Relaxed structures from a DFT study of interstitial H in amorphous In-Ga-Zn oxide (In:Ga:Zn = 3:2:1)

They can include metastable forms and reference structures, such as a clean host or a free molecule. Learned potentials proposed many of the starting structures, and made any amorphous part.

A periodic cell (Ga24HIn36O102Zn12, charge -1), relaxed in HSE06:
175
Lattice="13.0706 0 0 0 13.0706 0 0 0 13.0706" pbc="T T T"
Ga 10.988 2.034 0.207
O 12.082 9.184 0.249
O 7.026 12.221 0.196
Ga 5.465 11.249 0.379
O 10.373 11.877 0.422
Zn 8.069 2.426 0.484
O 10.324 3.705 0.697
O 8.761 9.142 0.687
In 12.3 11.29 0.746
O 6.194 1.717 0.923
O 0.68 3.073 0.949
O 3.208 1.351 0.991
Ga 7.905 5.77 0.968
O 4.535 4.031 1.087
Zn 4.607 5.969 1.13
Zn 0.603 8.261 1.106
O 3.863 11.778 1.134
In 10.491 7.941 1.23
O 5.903 9.714 1.34
O 6.501 6.823 1.441
O 7.759 4.062 1.593
Ga 0.052 5.295 1.615
O 0.954 12.194 1.592
O 11.486 1.164 1.722
In 2.632 3.407 1.73
O 9.582 6.079 1.747
Ga 7.131 0.068 1.85
In 3.802 9.482 2.044
O 1.797 5.349 2.218
O 12.374 7.058 2.181
O 8.496 1.241 2.257
O 1.698 9.316 2.287
Ga 4.082 0.409 2.367
Ga 10.179 4.408 2.447
In 7.796 9.699 2.436
In 10.033 12.748 2.378
In 6.048 3.332 2.46
O 4.109 7.37 2.5
O 8.236 11.658 2.524
In 12.834 2.3 2.762
O 12.09 4.32 2.822
O 11.572 11.246 2.797
O 5.699 12.727 2.979
O 4.587 2.057 3.272
O 9.899 8.626 3.272
Ga 1.233 12.374 3.391
O 5.079 4.941 3.546
Zn 2.582 6.612 3.457
O 1.628 2.924 3.625
In 5.973 6.893 3.644
O 2.876 0.072 3.756
O 7.265 8.509 3.945
Ga 11.062 9.922 3.942
O 0.035 0.617 4.02
O 9.9 3.497 4.018
O 4.3 10.088 3.962
Zn 8.812 1.894 4.111
Ga 12.137 7.037 4.056
Ga 1.164 9.452 4.058
O 7.767 5.921 4.226
O 12.503 8.832 4.34
O 9.801 0.187 4.53
O 6.985 2.729 4.529
Ga 8.967 7.295 4.529
Zn 0.966 4.385 4.736
O 10.61 6.297 4.718
O 1.135 11.125 4.712
O 2.212 8.138 4.816
In 5.459 11.589 4.783
Zn 2.288 1.576 4.902
Ga 5.444 1.763 4.879
O 0.406 6.205 4.914
Ga 4.32 4.507 5.121
O 2.758 5.441 5.26
In 11.745 12.815 5.297
O 7.355 10.944 5.431
Zn 7.416 4.516 5.53
O 10.754 10.851 5.454
Zn 3.877 8.917 5.594
O 3.937 2.708 5.67
O 5.373 7.55 5.693
In 10.793 4.42 5.767
O 5.705 0.313 5.919
O 12.73 3.624 5.994
In 6.826 9.03 6.106
Ga 1.738 6.84 6.176
O 8.679 8.053 6.177
In 9.041 11.76 6.175
O 5.603 4.795 6.394
O 4.912 10.345 6.536
O 1.417 1.172 6.594
O 11.339 1.392 6.641
O 8.953 4.408 6.691
O 12.584 11.98 7.002
Ga 13 2.149 7.106
O 3.165 7.732 7.256
O 8.776 0.403 7.361
In 1.486 12.194 7.395
In 4.766 6.376 7.494
In 4.035 3.005 7.719
O 0.802 6.788 7.731
O 11.25 8.312 7.745
In 6.771 0.647 7.789
In 11.985 10.19 7.787
O 9.763 10.678 7.963
Ga 10.304 1.233 8.123
In 9.237 8.57 8.11
O 5.917 2.456 8.183
O 7.19 9.122 8.224
Ga 4.726 11.074 8.19
O 3.378 12.322 8.215
O 3.536 4.878 8.332
O 11.181 5.033 8.267
O 1.086 10.021 8.312
Zn 12.082 6.736 8.402
In 9.109 4.95 8.677
O 6.109 12.078 8.818
O 12.651 2.154 8.915
In 1.913 8.061 8.933
O 9.796 2.671 9.226
O 2.891 2.374 9.261
O 5.492 6.952 9.321
O 1.022 12.698 9.395
O 7.285 4.646 9.502
O 9.052 6.993 9.522
O 4.583 9.709 9.482
Ga 6.128 8.651 9.602
O 10.724 0.166 9.671
Zn 9.893 11.312 9.78
O 7.27 1.24 9.907
Ga 6.561 2.99 9.923
In 11.739 3.721 9.894
In 2.96 0.478 10.042
O 11.896 10.433 9.991
In 2.949 4.293 10.269
O 12.696 7.446 10.258
In 0.922 10.806 10.369
In 12.683 0.565 10.544
O 2.51 6.452 10.504
In 9.148 1.224 10.744
O 0.683 4.162 10.74
O 2.239 9.092 10.75
O 5.138 3.819 10.898
In 6.13 5.769 10.927
O 8.479 12.11 10.919
In 6.378 12.618 10.861
O 9.473 9.463 11.009
In 11.469 8.796 11.237
Ga 3.828 10.18 11.189
O 4.705 0.807 11.26
Ga 8.693 7.648 11.261
O 6.885 8.244 11.273
O 2.778 11.697 11.278
In 0.613 6.136 11.49
O 1.524 1.153 11.619
O 7.704 3.09 11.644
H 7.994 4.012 11.659
O 5.49 10.909 11.655
O 12.116 2.179 11.809
Ga 3.087 7.564 11.963
O 0.127 11.931 12.031
In 10.579 5.085 12.117
Ga 0.977 2.86 12.165
O 7.96 5.913 12.156
O 10.299 7.225 12.246
O 2.751 3.551 12.254
O 4.716 6.606 12.326
In 4.619 2.436 12.598
In 8.81 10.925 12.608
O 9.443 1.295 12.705
O 3.905 9.079 12.776
O 12.462 5.477 13.01
O 1.627 7.189 12.996
Zn 5.92 8.211 13.04
In 2.139 12.752 13.045
